Relaxed structures: P63/mmc Mg(0001) on P-3m1 Li2CeN2(0001)

4 cells of Mg(0001) on 3 of Li2CeN2(0001), with [2-1-10] along [1-100]; the film is strained by −1.6% and −1.6% in the plane and +0.9% along its normal. The learned potential PET-MAD placed the film on the substrate, for up to three pairs of terminations. DFT then relaxed up to 6 Å on each side of the interface, with the rest of the substrate held and the rest of the film rigid, and the same atoms of each slab alone.

The interface (Ce15Li30Mg20N30), relaxed in r2SCAN+rVV10:
95
Lattice="0 6.1822 0 -5.354 -3.0911 0 0 0 53.76" pbc="T T F"
Li -5.347 1.033 7.264
Li -1.778 1.033 7.264
Li -3.563 4.124 7.264
N -5.351 -1.032 8.13
N -3.566 2.059 8.13
N -1.781 5.15 8.13
Ce -5.346 -3.087 9.381
Ce -3.562 0.004 9.381
Ce -1.777 3.096 9.381
N -5.35 1.028 10.601
N -1.78 1.028 10.601
N -3.565 4.119 10.601
Li -3.57 2.059 11.518
Li 0 2.059 11.518
Li -1.785 5.151 11.518
Li -3.569 -2.061 12.601
Li -1.785 1.03 12.601
Li 0 4.122 12.601
N -1.785 -1.03 13.509
N -3.569 2.061 13.509
N 0 2.061 13.509
Ce -3.569 0 14.744
Ce 0 0 14.744
Ce -1.785 3.091 14.744
N -3.569 -2.061 15.979
N -1.785 1.03 15.979
N 0 4.122 15.979
Li -1.785 -1.03 16.888
Li -3.569 2.061 16.888
Li 0 2.061 16.888
Li -3.569 -2.061 18.029
Li -1.785 1.03 18.029
Li 0 4.122 18.029
N -1.785 -1.03 18.938
N -3.569 2.061 18.938
N 0 2.061 18.938
Ce -3.569 0 20.172
Ce 0 0 20.172
Ce -1.785 3.091 20.172
N -3.569 -2.061 21.407
N -1.785 1.03 21.407
N 0 4.122 21.407
Li -1.785 -1.03 22.316
Li -3.569 2.061 22.316
Li 0 2.061 22.316
Li -3.569 -2.061 23.457
Li -1.785 1.03 23.457
Li 0 4.122 23.457
N -1.785 -1.03 24.366
N -3.569 2.061 24.366
N 0 2.061 24.366
Ce -3.569 0 25.601
Ce 0 0 25.601
Ce -1.785 3.091 25.601
N -3.569 -2.061 26.836
N -1.785 1.03 26.836
N 0 4.122 26.836
Li -1.785 -1.03 27.744
Li -3.569 2.061 27.744
Li 0 2.061 27.744
Li -3.567 -2.049 28.882
Li -5.34 1.025 28.862
Li -1.791 1.021 28.882
N -5.345 -1.024 29.789
N -3.57 2.052 29.789
N -1.771 5.146 29.789
Ce -3.568 0.001 31.049
Ce -5.345 3.083 31.012
Ce -1.772 3.091 31.005
N -1.77 1.032 32.154
N -3.559 4.112 32.154
N -5.335 1.022 32.532
Li -1.899 -0.966 33.187
Li -0.049 1.851 33.177
Li -3.388 2.205 33.177
Mg -5.249 0.985 34.693
Mg -5.16 -2.222 35.995
Mg -2.429 2.537 36.002
Mg -2.587 -0.546 36.054
Mg -3.38 0.964 38.593
Mg -0.677 2.49 38.565
Mg -3.376 4.036 38.623
Mg -0.705 5.563 38.569
Mg -5.157 -2.141 41.23
Mg -2.48 -0.595 41.23
Mg -5.157 0.95 41.23
Mg -2.48 2.496 41.23
Mg -3.371 0.949 43.845
Mg -0.694 2.495 43.845
Mg -3.371 4.04 43.845
Mg -0.694 5.586 43.845
Mg -5.156 -2.142 46.482
Mg -2.479 -0.597 46.482
Mg -5.156 0.949 46.482
Mg -2.479 2.494 46.482

The strained slab of P63/mmc Mg(0001) alone (Mg20), relaxed in r2SCAN+rVV10:
20
Lattice="0 6.1822 0 -5.354 -3.0911 0 0 0 24" pbc="T T F"
Mg -5.077 -2.172 6.752
Mg -2.401 -0.624 6.752
Mg -5.077 0.919 6.75
Mg -2.4 2.466 6.757
Mg -3.29 0.927 9.391
Mg -0.611 2.471 9.39
Mg -3.29 4.018 9.39
Mg -0.616 5.562 9.389
Mg -5.077 -2.168 11.998
Mg -2.401 -0.622 11.998
Mg -5.077 0.923 11.998
Mg -2.401 2.469 11.998
Mg -3.291 0.922 14.613
Mg -0.614 2.467 14.613
Mg -3.291 4.013 14.613
Mg -0.614 5.559 14.613
Mg -5.077 -2.169 17.25
Mg -2.4 -0.624 17.25
Mg -5.077 0.922 17.25
Mg -2.4 2.467 17.25
